Relaxed point defects in Sn3GeO8 (Immm)

Each is one defect in a periodic cell, named by the atoms that it adds and removes. Nearby atoms may have rearranged, and its site needn't be the most stable one. Unless it was free, the lattice is the bulk crystal's, which may come from another functional.

One interstitial Ga atom (GaGe8O64Sn24, charge +3), loosely relaxed in r2SCAN:
97
Lattice="6.2383 6.609 -6.6272 6.2383 6.609 6.6272 6.2383 -6.609 -6.6272" pbc="T T T"
Sn 10.908 0.008 -9.955
Sn 9.334 -3.246 -9.896
O 9.342 1.292 -9.922
O 12.498 1.31 -9.895
Ge 12.514 3.168 -9.854
Sn 15.605 3.319 -9.914
Sn 9.301 3.257 -9.8
O 11.038 3.308 -8.694
O 13.923 3.382 -8.672
O 7.93 -0.051 -7.901
O 10.811 0.004 -7.88
O 9.344 1.971 -6.66
O 6.327 -4.638 -6.64
Sn 7.787 -3.238 -6.582
O 9.361 -1.944 -6.597
Ge 9.377 0.011 -6.629
Sn 12.465 0.014 -6.631
O 6.252 2.039 -6.621
O 12.503 2.014 -6.649
Sn 7.806 3.344 -6.579
Sn 10.924 3.296 -6.601
Sn 14.013 3.372 -6.6
O 6.229 4.61 -6.584
O 12.444 4.632 -6.605
O 9.379 4.658 -6.606
O 15.61 4.662 -6.621
Ge 9.342 6.628 -6.572
Sn 12.491 6.63 -6.571
Ge 15.58 6.565 -6.649
O 7.883 -0.002 -5.414
O 10.812 0.044 -5.385
O 7.892 6.603 -5.374
O 14.155 6.59 -5.383
O 10.805 6.66 -5.356
O 17.058 6.667 -5.402
Ga 4.676 -1.639 -4.955
O 4.765 -3.445 -4.562
O 11.026 3.282 -4.561
O 7.655 -3.276 -4.515
O 4.774 3.274 -4.516
O 13.939 3.339 -4.544
O 7.678 3.352 -4.534
O 3.307 -1.294 -3.487
O 6.06 -1.263 -3.501
O 9.365 -1.292 -3.333
Sn 7.8 -0.019 -3.345
Sn 10.915 0.038 -3.328
O 9.334 1.313 -3.313
O 6.335 1.432 -3.253
O 12.509 1.351 -3.31
Sn 9.341 3.312 -3.345
Ge 12.488 3.313 -3.346
Ge 6.251 3.377 -3.271
O 6.222 5.28 -3.297
O 9.388 5.311 -3.313
O 12.452 5.283 -3.312
O 15.602 5.331 -3.336
Sn 7.818 6.57 -3.317
Sn 10.909 6.646 -3.315
Sn 14.025 6.598 -3.338
O 9.33 7.927 -3.267
O 12.488 7.971 -3.26
Ge 12.454 9.93 -3.289
Sn 4.693 0.346 -3.092
O 11.024 3.308 -2.13
O 4.778 3.258 -2.041
O 7.731 3.408 -2.021
O 13.887 3.402 -2.026
O 11.02 9.936 -2.037
O 13.901 9.991 -2.015
O 1.705 -0.07 -1.265
O 7.861 -0.076 -1.27
O 4.569 0.026 -1.159
O 10.815 0.076 -1.25
O 7.909 6.56 -1.246
O 10.793 6.634 -1.223
Sn 10.9 2.987 -0.197
Sn 12.529 6.681 -0.115
Ge 9.317 6.774 -0.063
O 9.256 1.901 -0.037
O 3.086 1.981 0.02
O 6.259 2.019 0.022
Sn 4.68 3.296 0.037
O 6.228 4.626 0.044
O 9.333 8.631 -0.022
Sn 10.924 9.932 0.037
Sn 12.497 13.186 -0.023
Sn 7.792 3.354 0.054
O 9.534 4.593 0.213
O 12.287 4.625 0.199
O 7.939 6.607 1.226
O 10.828 6.775 1.274
O 4.781 3.289 2.095
O 7.71 3.335 2.124
O 6.233 5.277 3.305
Sn 7.807 6.572 3.292
O 9.267 7.97 3.349

One interstitial Ga atom (GaGe8O64Sn24, charge +1), loosely relaxed in r2SCAN:
97
Lattice="6.2383 6.609 -6.6272 6.2383 6.609 6.6272 6.2383 -6.609 -6.6272" pbc="T T T"
Sn 10.897 0.005 -9.966
O 9.358 -1.31 -9.94
O 12.443 1.362 -9.875
O 13.973 3.247 -8.731
O 11.028 3.32 -8.705
O 7.893 0.009 -7.9
O 10.823 0.01 -7.901
Sn 7.75 -3.195 -6.663
O 9.358 -1.897 -6.685
Ge 9.358 -0.009 -6.658
Sn 12.458 0 -6.654
Sn 14.045 3.327 -6.651
O 9.358 4.399 -6.696
O 12.465 4.589 -6.671
O 15.596 4.659 -6.66
O 9.358 1.872 -6.623
O 12.535 1.974 -6.622
Sn 7.757 3.185 -6.631
Sn 10.958 3.185 -6.632
Ge 9.358 7.134 -5.728
O 7.893 -0.027 -5.409
O 10.823 -0.026 -5.409
O 14.166 6.602 -5.403
O 17.027 6.602 -5.403
O 7.606 6.656 -5.219
O 11.111 6.659 -5.219
O 4.755 -3.26 -4.574
O 7.667 -3.296 -4.591
O 4.781 3.312 -4.58
O 13.934 3.313 -4.58
O 7.694 3.361 -4.582
O 11.022 3.36 -4.582
O 9.357 7.843 -3.746
O 6.266 -1.352 -3.398
Sn 4.752 0.059 -3.444
O 9.358 1.312 -3.377
O 6.297 1.379 -3.438
O 12.42 1.379 -3.439
Ge 6.236 -3.3 -3.332
O 9.358 -1.314 -3.35
Sn 7.821 -0.005 -3.348
Sn 10.895 -0.005 -3.348
Ge 6.24 3.307 -3.335
Sn 9.358 3.314 -3.341
Ge 12.476 3.307 -3.335
O 9.358 5.34 -3.342
Sn 14.057 6.613 -3.339
O 15.596 7.919 -3.331
Sn 15.596 9.907 -3.318
O 6.188 5.236 -3.234
O 12.527 5.236 -3.233
Sn 7.726 6.568 -3.22
Sn 10.99 6.568 -3.22
O 12.511 7.97 -3.247
O 3.12 -1.251 -3.027
O 4.777 3.247 -2.087
O 13.939 3.248 -2.087
O 7.703 3.305 -2.094
O 11.014 3.305 -2.094
O 10.982 9.856 -2.104
O 13.926 9.929 -2.078
O 1.409 0.012 -1.438
O 4.83 0.014 -1.437
O 7.936 0.009 -1.284
O 10.78 0.009 -1.284
O 7.929 6.675 -1.241
O 10.787 6.675 -1.241
Ga 3.119 -0.672 -1.076
O 6.3 4.636 -0.059
O 12.416 4.636 -0.059
O 9.358 4.656 -0.055
Sn 6.304 0.001 -0.042
Ge 9.358 0.001 -0.024
Sn 12.412 0 -0.042
O 6.236 2.023 -0.015
O 9.358 1.952 -0.012
O 12.48 2.023 -0.015
Sn 7.812 3.287 -0.025
Sn 10.905 3.286 -0.025
Sn 4.728 3.414 -0.036
Ge 9.358 6.614 -0.013
Sn 12.496 6.609 -0.026
O 9.358 8.571 0.023
O 12.419 8.583 0.006
Sn 10.909 9.936 -0.024
O 12.489 11.197 -0.044
O 3.12 2.197 0.14
O 7.918 6.554 1.199
O 10.799 6.555 1.199
O 4.811 3.313 2.036
O 7.722 3.349 2.053
Sn 3.12 3.304 3.241
O 6.212 5.256 3.229
Sn 7.726 6.667 3.184
Ge 6.242 3.309 3.296
O 9.358 7.891 3.269
Sn 9.358 9.909 3.286
